Relaxed surfaces of LiBa2B5O10 (P21/m)

Miller indices refer to the conventional cell with roughly a = 4.5 Å, b = 14.9 Å, c = 6.8 Å, beta = 104.2°. A slab's termination, or an adsorbate's site, needn't be the most stable one. Unless it was free, the lattice is the bulk crystal's, which may come from another functional.

A (001) slab (20 B, 8 Ba, 4 Li and 40 O atoms), relaxed in r2SCAN:
72
Lattice="4.4161 0 0 0 14.581 0 0 0 29.1203" pbc="T T F"
Li 4.38 3.645 8.096
O 2.621 3.645 8.666
O 3.01 1.239 8.816
O 0.78 2.15 8.838
O 0.78 5.14 8.838
O 3.01 6.052 8.816
B 4.34 1.15 9.235
B 2.183 2.378 9.236
B 2.183 4.913 9.236
B 4.34 6.14 9.235
O 0.298 0.122 10.028
O 0.298 7.168 10.028
O 3.886 10.936 10.079
Ba 2.501 8.528 10.152
Ba 2.501 13.343 10.152
O 2.295 2.444 10.745
O 2.295 4.847 10.745
B 0.083 10.936 11.267
B 2.566 3.645 11.378
O 0.424 9.737 11.909
O 0.424 12.135 11.909
Ba 0.325 1.341 12.582
O 3.061 3.645 12.632
Ba 0.325 5.95 12.582
O 2.522 7.451 12.567
O 2.522 14.421 12.567
B 2.842 8.444 13.404
B 0.565 9.679 13.383
B 0.565 12.193 13.383
B 2.842 13.428 13.404
O 1.959 9.419 13.823
O 1.959 12.452 13.823
O 4.156 8.559 13.889
O 4.156 13.313 13.889
O 0.145 10.936 13.994
Li 2.745 3.645 14.455
Li 2.765 10.936 14.665
O 0.949 3.645 15.127
O 1.354 1.268 15.232
O 1.354 6.022 15.232
O 3.551 2.129 15.297
O 3.551 5.162 15.297
B 2.668 1.153 15.717
B 0.529 2.388 15.737
B 0.529 4.902 15.737
B 2.668 6.137 15.717
Ba 0.769 8.631 16.538
O 2.449 10.936 16.489
Ba 0.769 13.24 16.538
O 2.988 0.16 16.554
O 2.988 7.13 16.554
O 0.67 2.446 17.212
O 0.67 4.844 17.212
B 2.944 10.936 17.742
B 1.011 3.645 17.853
O 3.215 9.734 18.376
O 3.215 12.137 18.376
Ba 3.009 1.238 18.969
O 1.625 3.645 19.041
Ba 3.009 6.053 18.969
O 0.797 7.413 19.092
O 0.797 14.459 19.092
B 1.17 8.441 19.885
B 3.328 9.668 19.884
B 3.328 12.203 19.884
B 1.17 13.431 19.885
O 2.5 8.529 20.304
O 0.314 9.441 20.283
O 0.314 12.431 20.283
O 2.5 13.342 20.304
O 2.889 10.936 20.454
Li 1.13 10.936 21.024
